Relaxed structures: Bi2Te2S on SnSe2

In the stack, the two sheets are strained by up to about 3% to share a cell.

The stack (Bi6S3Se8Sn4Te6), relaxed in r2SCAN+rVV10:
27
Lattice="7.4951 0 0 -3.7475 6.4909 0 0 0 27.7506" pbc="T T F"
Se -0.009 2.167 6.971
Se 3.747 2.16 6.975
Se -1.866 5.416 6.973
Se 1.876 5.403 6.974
Sn -0.001 0 8.571
Sn 3.745 0 8.583
Sn -1.87 3.243 8.576
Sn 1.874 3.248 8.575
Se 1.855 1.099 10.181
Se 5.614 1.065 10.186
Se 0.004 4.329 10.193
Se 3.772 4.325 10.174
Te 2.821 0.153 13.763
Te -0.929 2.345 13.757
Te 2.784 4.502 13.774
Bi 0.309 0.173 15.511
Bi 4.06 2.331 15.516
Bi 0.307 4.497 15.514
S 5.31 0.188 17.222
S 1.57 2.32 17.23
S -2.203 4.494 17.23
Bi 2.806 0.17 18.942
Bi -0.939 2.334 18.943
Bi 2.811 4.497 18.941
Te 0.309 0.169 20.686
Te 4.057 2.334 20.684
Te 0.31 4.497 20.688
